Relaxed crystal structures

Rb2LiVSe4 (Fddd), relaxed in PBE:
{"group": "Fddd", "origin": 2, "cell": {"a": 6.117, "b": 13.889, "c": 24.466}, "sites": [["Rb", "16g", 0.125, 0.125, 0.4459], ["Li", "8a", 0.125, 0.125, 0.125], ["V", "8b", 0.125, 0.125, 0.625], ["Se", "32h", 0.0927, 0.2794, 0.9288]]}

K2LiVSe4 (Fddd), relaxed in PBE:
{"group": "Fddd", "origin": 2, "cell": {"a": 6.087, "b": 13.437, "c": 23.43}, "sites": [["K", "16g", 0.125, 0.125, 0.4449], ["Li", "8a", 0.125, 0.125, 0.125], ["V", "8b", 0.125, 0.125, 0.625], ["Se", "32h", 0.0925, 0.2756, 0.9311]]}

Ag2BaTiS4 (Fddd), relaxed in PBE:
{"group": "Fddd", "origin": 2, "cell": {"a": 8.324, "b": 13.058, "c": 14.216}, "sites": [["Ag", "16g", 0.125, 0.125, 0.4088], ["Ba", "8a", 0.125, 0.125, 0.125], ["Ti", "8b", 0.125, 0.125, 0.625], ["S", "32h", 0.0426, 0.2748, 0.9614]]}

Li2BaTiSe4 (Fddd), no spin, relaxed in PBE:
{"group": "Fddd", "origin": 2, "cell": {"a": 8.468, "b": 13.914, "c": 14.791}, "sites": [["Li", "16g", 0.125, 0.125, 0.4062], ["Ba", "8a", 0.125, 0.125, 0.125], ["Ti", "8b", 0.125, 0.125, 0.625], ["Se", "32h", 0.0409, 0.277, 0.9667]]}

Na2BaTiSe4 (Fddd), no spin, relaxed in PBE:
{"group": "Fddd", "origin": 2, "cell": {"a": 8.397, "b": 14.662, "c": 15.331}, "sites": [["Na", "16g", 0.125, 0.125, 0.3952], ["Ba", "8a", 0.125, 0.125, 0.125], ["Ti", "8b", 0.125, 0.125, 0.625], ["Se", "32h", 0.0455, 0.2826, 0.9649]]}

Na2BaSnS4 (Fddd), relaxed in PBE:
{"group": "Fddd", "origin": 2, "cell": {"a": 8.203, "b": 14.374, "c": 14.821}, "sites": [["Na", "16g", 0.125, 0.125, 0.3906], ["Ba", "8a", 0.125, 0.125, 0.125], ["Sn", "8b", 0.125, 0.125, 0.625], ["S", "32h", 0.0555, 0.2836, 0.9694]]}

Li2SrTiSe4 (Fddd), no spin, relaxed in PBE:
{"group": "Fddd", "origin": 2, "cell": {"a": 8.271, "b": 13.694, "c": 14.358}, "sites": [["Li", "16g", 0.125, 0.125, 0.3996], ["Sr", "8a", 0.125, 0.125, 0.125], ["Ti", "8b", 0.125, 0.125, 0.625], ["Se", "32h", 0.0458, 0.2769, 0.9703]]}

K2BaSnSe4 (Fddd), relaxed in PBE:
{"group": "Fddd", "origin": 2, "cell": {"a": 8.303, "b": 16.687, "c": 16.32}, "sites": [["K", "16g", 0.125, 0.125, 0.3829], ["Ba", "8a", 0.125, 0.125, 0.125], ["Sn", "8b", 0.125, 0.125, 0.625], ["Se", "32h", 0.0673, 0.292, 0.9669]]}
